Relaxed structures: Pt2AgS4

In Pt2AgS4, one S atom in 16 (next to 2 Ag and 2 Pt) was replaced by As or Br. All runs used one cell of 28 atoms, in which the atoms and the lattice relaxed.

Pt2AgS4 (P2/m), relaxed in r2SCAN+rVV10:
{"group": "P2/m", "cell": {"a": 6.263, "b": 7.115, "c": 6.789, "beta": 117.37}, "sites": [["Ag", "2m", 0.2196, 0, 0.4053], ["Pt", "1b", 0, 0.5, 0], ["Pt", "1h", 0.5, 0.5, 0.5], ["Pt", "2j", 0.5, 0.2546, 0], ["S", "2m", 0.2519, 0, 0.7855], ["S", "2n", 0.2271, 0.5, 0.7935], ["S", "4o", 0.2998, 0.2793, 0.2248]]}

Pt2AgS4 (P2/m), relaxed in HSE06:
{"group": "P2/m", "cell": {"a": 6.286, "b": 7.148, "c": 6.802, "beta": 117.13}, "sites": [["Ag", "2m", 0.2085, 0, 0.3953], ["Pt", "1b", 0, 0.5, 0], ["Pt", "1h", 0.5, 0.5, 0.5], ["Pt", "2j", 0.5, 0.2555, 0], ["S", "2m", 0.2597, 0, 0.7878], ["S", "2n", 0.2314, 0.5, 0.8004], ["S", "4o", 0.3004, 0.2828, 0.2235]]}

As substituting for S (next to 2 Ag and 2 Pt) in Pt2AgS4 (P2/m), 1 in 16, spin-polarized, relaxed in r2SCAN:
28
Lattice="3.0259 0 -6.0941 0 -7.2048 0 -9.5503 0 -5.9719" pbc="T T T"
Pt -6.521 -3.602 -12.056
S -5.326 -5.155 -10.687
S -5.326 -2.05 -10.687
Ag -6.424 0 -9.802
Pt -4.894 -3.602 -9.016
Ag -3.434 0 -8.458
S -1.011 0 -7.365
S -4.467 -5.171 -7.35
S -1.192 -3.602 -7.296
S -4.467 -2.034 -7.35
As -7.276 0 -7.347
S -7.471 -3.602 -7.189
Pt -0.117 -5.367 -6.08
Pt -0.117 -1.838 -6.08
Pt -6.416 -5.357 -5.971
Pt -3.252 -3.602 -6.016
Pt -6.416 -1.848 -5.971
S 0.951 -3.602 -4.855
S 0.746 0 -4.801
S -2.047 -5.179 -4.683
S -5.24 -3.602 -4.67
S -2.047 -2.026 -4.683
S -5.548 0 -4.709
Ag -3.142 0 -3.634
Pt -1.603 -3.602 -3.029
Ag -0.177 0 -2.447
S -1.186 -5.17 -1.362
S -1.186 -2.035 -1.362

As substituting for S (next to 2 Ag and 2 Pt) in Pt2AgS4 (P2/m), 1 in 16, spin-polarized, relaxed in PBEsol:
28
Lattice="2.9826 0 -6.0061 0 -7.1735 0 -9.4685 0 -5.9129" pbc="T T T"
Pt -6.483 -3.587 -11.911
S -5.306 -5.137 -10.555
S -5.306 -2.036 -10.555
Ag -6.378 0 -9.723
Pt -4.872 -3.587 -8.906
Ag -3.419 0 -8.311
S -4.432 -5.156 -7.265
S -4.432 -2.018 -7.265
As -7.211 0 -7.298
S -1.004 0 -7.296
S -1.175 -3.587 -7.217
S -7.388 -3.587 -7.119
Pt -0.128 -5.353 -6.001
Pt -0.128 -1.821 -6.001
Pt -6.363 -5.339 -5.899
Pt -3.234 -3.587 -5.946
Pt -6.363 -1.834 -5.899
S 0.907 -3.587 -4.777
S 0.713 0 -4.709
S -2.047 -5.163 -4.623
S -5.222 -3.587 -4.605
S -2.047 -2.01 -4.623
S -5.511 0 -4.631
Ag -3.112 0 -3.633
Pt -1.591 -3.587 -2.994
Ag -0.179 0 -2.362
S -1.169 -5.152 -1.352
S -1.169 -2.022 -1.352

As substituting for S (next to 2 Ag and 2 Pt) in Pt2AgS4 (P2/m), 1 in 16, spin-polarized, relaxed in r2SCAN+rVV10:
28
Lattice="3.0123 0 -6.0612 0 -7.1711 0 -9.5016 0 -5.9369" pbc="T T T"
Pt -6.486 -3.586 -11.988
S -5.298 -5.138 -10.629
S -5.298 -2.033 -10.629
Ag -6.384 0 -9.746
Pt -4.866 -3.586 -8.966
Ag -3.421 0 -8.417
S -4.439 -5.156 -7.308
S -1.185 -3.586 -7.273
S -4.439 -2.015 -7.308
As -7.247 0 -7.314
S -1.013 0 -7.328
S -7.433 -3.586 -7.169
Pt -0.115 -5.344 -6.046
Pt -3.235 -3.586 -5.982
Pt -0.115 -1.827 -6.046
Pt -6.382 -5.333 -5.938
Pt -6.382 -1.838 -5.938
S 0.948 -3.586 -4.808
S 0.749 0 -4.769
S -2.04 -5.164 -4.656
S -2.04 -2.008 -4.656
S -5.511 0 -4.679
S -5.213 -3.586 -4.622
Ag -3.121 0 -3.608
Pt -1.594 -3.586 -3.011
Ag -0.183 0 -2.435
S -1.177 -5.154 -1.353
S -1.177 -2.017 -1.353

As substituting for S (next to 2 Ag and 2 Pt) in Pt2AgS4 (P2/m), 1 in 16, spin-polarized, relaxed in HSE06:
28
Lattice="3.0051 0 -6.0807 0 -7.2001 0 -9.5648 0 -5.9987" pbc="T T T"
Pt -6.555 -3.6 -12.068
S -5.359 -5.136 -10.699
S -5.359 -2.064 -10.699
Ag -6.5 0 -9.87
Pt -4.929 -3.6 -9.019
Ag -3.416 0 -8.399
S -0.998 0 -7.359
S -4.496 -5.152 -7.347
S -1.206 -3.6 -7.278
S -4.496 -2.048 -7.347
As -7.265 0 -7.339
S -7.484 -3.6 -7.179
Pt -0.136 -5.358 -6.084
Pt -0.136 -1.842 -6.084
Pt -6.429 -5.343 -5.973
Pt -3.268 -3.6 -6.024
Pt -6.429 -1.857 -5.973
S 0.927 -3.6 -4.878
S 0.7 0 -4.817
S -2.054 -5.158 -4.699
S -5.253 -3.6 -4.7
S -2.054 -2.042 -4.699
S -5.592 0 -4.727
Ag -3.187 0 -3.704
Pt -1.607 -3.6 -3.035
Ag -0.16 0 -2.429
S -1.187 -5.152 -1.361
S -1.187 -2.049 -1.361

Br substituting for S (next to 2 Ag and 2 Pt) in Pt2AgS4 (P2/m), 1 in 16, relaxed in r2SCAN:
28
Lattice="3.0257 0 -6.096 0 -7.2393 0 -9.6178 0 -6.0074" pbc="T T T"
Pt -6.567 -3.62 -12.079
S -5.342 -5.147 -10.705
S -5.342 -2.093 -10.705
Ag -6.504 0 -10.188
Pt -4.932 -3.62 -9.007
Ag -3.41 0 -8.416
S -4.485 -5.188 -7.35
S -4.485 -2.051 -7.35
Br -7.431 0 -7.42
S -0.999 0 -7.361
S -1.218 -3.62 -7.284
S -7.526 -3.62 -7.241
Pt -0.127 -5.38 -6.073
Pt -0.127 -1.859 -6.073
Pt -6.407 -5.292 -5.951
Pt -3.261 -3.62 -6.01
Pt -6.407 -1.947 -5.951
S 0.963 -3.62 -4.839
S 0.713 0 -4.797
S -2.062 -5.195 -4.669
S -5.286 -3.62 -4.705
S -2.062 -2.045 -4.669
S -5.586 0 -4.685
Ag -3.225 0 -3.691
Pt -1.627 -3.62 -3.005
Ag -0.443 0 -2.594
S -1.201 -5.186 -1.341
S -1.201 -2.053 -1.341

Br substituting for S (next to 2 Ag and 2 Pt) in Pt2AgS4 (P2/m), 1 in 16, relaxed in PBEsol:
28
Lattice="2.9797 0 -6.0022 0 -7.1924 0 -9.5669 0 -5.9623" pbc="T T T"
Pt -6.562 -3.596 -11.945
S -5.36 -5.122 -10.578
S -5.36 -2.071 -10.578
Ag -6.511 0 -10.077
Pt -4.938 -3.596 -8.901
Ag -3.398 0 -8.251
S -4.469 -5.163 -7.267
S -4.469 -2.029 -7.267
Br -7.39 0 -7.346
S -1.001 0 -7.3
S -7.466 -3.596 -7.179
S -1.218 -3.596 -7.214
Pt -0.149 -5.351 -6.001
Pt -0.149 -1.842 -6.001
Pt -6.381 -5.274 -5.887
Pt -3.26 -3.596 -5.944
Pt -6.381 -1.919 -5.887
S 0.913 -3.596 -4.765
S 0.681 0 -4.718
S -2.071 -5.169 -4.619
S -5.286 -3.596 -4.644
S -2.071 -2.024 -4.619
S -5.57 0 -4.609
Ag -3.202 0 -3.698
Pt -1.624 -3.596 -2.978
Ag -0.451 0 -2.541
S -1.187 -5.157 -1.336
S -1.187 -2.035 -1.336

Br substituting for S (next to 2 Ag and 2 Pt) in Pt2AgS4 (P2/m), 1 in 16, relaxed in r2SCAN+rVV10:
28
Lattice="3.0127 0 -6.0569 0 -7.2039 0 -9.5747 0 -5.968" pbc="T T T"
Pt -6.537 -3.602 -12
S -5.321 -5.129 -10.636
S -5.321 -2.074 -10.636
Ag -6.469 0 -10.086
Pt -4.908 -3.602 -8.949
Ag -3.406 0 -8.367
Br -7.404 0 -7.381
S -4.46 -5.173 -7.303
S -1.213 -3.602 -7.26
S -4.46 -2.031 -7.303
S -1.002 0 -7.321
S -7.494 -3.602 -7.217
Pt -0.126 -5.356 -6.036
Pt -3.246 -3.602 -5.972
Pt -0.126 -1.848 -6.036
Pt -6.379 -5.27 -5.914
Pt -6.379 -1.934 -5.914
S 0.959 -3.602 -4.787
S 0.718 0 -4.763
S -5.263 -3.602 -4.654
S -5.557 0 -4.653
S -2.056 -5.178 -4.64
S -2.056 -2.026 -4.64
Ag -3.207 0 -3.669
Pt -1.618 -3.602 -2.985
Ag -0.44 0 -2.579
S -1.19 -5.169 -1.331
S -1.19 -2.034 -1.331

Br substituting for S (next to 2 Ag and 2 Pt) in Pt2AgS4 (P2/m), 1 in 16, relaxed in HSE06:
28
Lattice="3.0189 0 -6.0971 0 -7.2316 0 -9.6155 0 -6.0181" pbc="T T T"
Pt -6.573 -3.616 -12.092
S -5.349 -5.127 -10.723
S -5.349 -2.105 -10.723
Ag -6.527 0 -10.249
Pt -4.938 -3.616 -9.019
Ag -3.38 0 -8.374
S -4.49 -5.163 -7.353
S -4.49 -2.069 -7.353
Br -7.404 0 -7.406
S -1.219 -3.616 -7.26
S -0.973 0 -7.349
S -7.525 -3.616 -7.218
Pt -0.131 -5.373 -6.074
Pt -0.131 -1.859 -6.074
Pt -6.412 -5.288 -5.962
Pt -3.264 -3.616 -6.016
Pt -6.412 -1.943 -5.962
S 0.954 -3.616 -4.87
S 0.685 0 -4.808
S -2.061 -5.172 -4.68
S -5.293 -3.616 -4.744
S -2.061 -2.059 -4.68
S -5.612 0 -4.697
Ag -3.25 0 -3.743
Pt -1.63 -3.616 -3.008
Ag -0.411 0 -2.558
S -1.204 -5.164 -1.338
S -1.204 -2.068 -1.338
